Relaxed crystal structures

Y4NiAu3 (Pmm2), relaxed in r2SCAN:
{"group": "Pmm2", "cell": {"a": 3.764, "b": 4.58, "c": 10.643}, "sites": [["Y", "1a", 0, 0, 0], ["Y", "1b", 0, 0.5, 0.2926], ["Y", "1c", 0.5, 0, 0.5242], ["Y", "1d", 0.5, 0.5, 0.7869], ["Ni", "1a", 0, 0, 0.7304], ["Au", "1b", 0, 0.5, 0.574], ["Au", "1c", 0.5, 0, 0.2399], ["Au", "1d", 0.5, 0.5, 0.0635]]}

Y4NiAu3 (Amm2), relaxed in r2SCAN:
{"group": "Amm2", "cell": {"a": 9.094, "b": 3.723, "c": 10.822}, "sites": [["Y", "2a", 0, 0, 0.148], ["Y", "2b", 0.5, 0, 0.1468], ["Y", "4c", 0.2316, 0, 0.8706], ["Ni", "2a", 0, 0, 0.4278], ["Au", "2b", 0.5, 0, 0.4194], ["Au", "4c", 0.2455, 0, 0.5916]]}

Y2AuSn (Amm2), relaxed in PBEsol:
{"group": "Amm2", "cell": {"a": 4.373, "b": 4.124, "c": 11.151}, "sites": [["Y", "2a", 0, 0, 0], ["Y", "2b", 0.5, 0, 0.2833], ["Au", "2a", 0, 0, 0.7335], ["Sn", "2b", 0.5, 0, 0.5633]]}

Y3Au4Zn2 (Imm2), relaxed in r2SCAN:
{"group": "Imm2", "cell": {"a": 13.678, "b": 7.006, "c": 7.857}, "sites": [["Y", "2a", 0, 0, 0.54], ["Y", "4c", 0.3402, 0, 0.5664], ["Y", "2b", 0, 0.5, 0.4969], ["Y", "4c", 0.3436, 0.5, 0.5125], ["Au", "4d", 0, 0.2296, 0.2003], ["Au", "4d", 0, 0.2748, 0.8449], ["Au", "8e", 0.3225, 0.2691, 0.8787], ["Zn", "8e", 0.3327, 0.2064, 0.1996]]}

Y2AuGe (Amm2), relaxed in r2SCAN:
{"group": "Amm2", "cell": {"a": 4.272, "b": 4.09, "c": 10.872}, "sites": [["Y", "2a", 0, 0, 0], ["Y", "2b", 0.5, 0, 0.2758], ["Au", "2a", 0, 0, 0.7233], ["Ge", "2b", 0.5, 0, 0.5541]]}

Y2NiAu (Amm2), relaxed in r2SCAN:
{"group": "Amm2", "cell": {"a": 4.461, "b": 3.803, "c": 10.409}, "sites": [["Y", "2a", 0, 0, 0], ["Y", "2b", 0.5, 0, 0.2798], ["Au", "2a", 0, 0, 0.7157], ["Ni", "2b", 0.5, 0, 0.5594]]}

Y4Au3Ge (Pmm2), relaxed in r2SCAN:
{"group": "Pmm2", "cell": {"a": 3.921, "b": 4.404, "c": 11.031}, "sites": [["Y", "1a", 0, 0, 0], ["Y", "1b", 0, 0.5, 0.2743], ["Y", "1c", 0.5, 0, 0.4964], ["Y", "1d", 0.5, 0.5, 0.7767], ["Au", "1a", 0, 0, 0.7274], ["Au", "1b", 0, 0.5, 0.5479], ["Au", "1c", 0.5, 0, 0.2208], ["Ge", "1d", 0.5, 0.5, 0.052]]}

Y4Au3Ge (Amm2), relaxed in r2SCAN:
{"group": "Amm2", "cell": {"a": 8.869, "b": 3.933, "c": 10.931}, "sites": [["Y", "2a", 0, 0, 0.1402], ["Y", "2b", 0.5, 0, 0.138], ["Y", "4c", 0.2448, 0, 0.8617], ["Ge", "2a", 0, 0, 0.4175], ["Au", "2b", 0.5, 0, 0.4112], ["Au", "4c", 0.2463, 0, 0.5869]]}
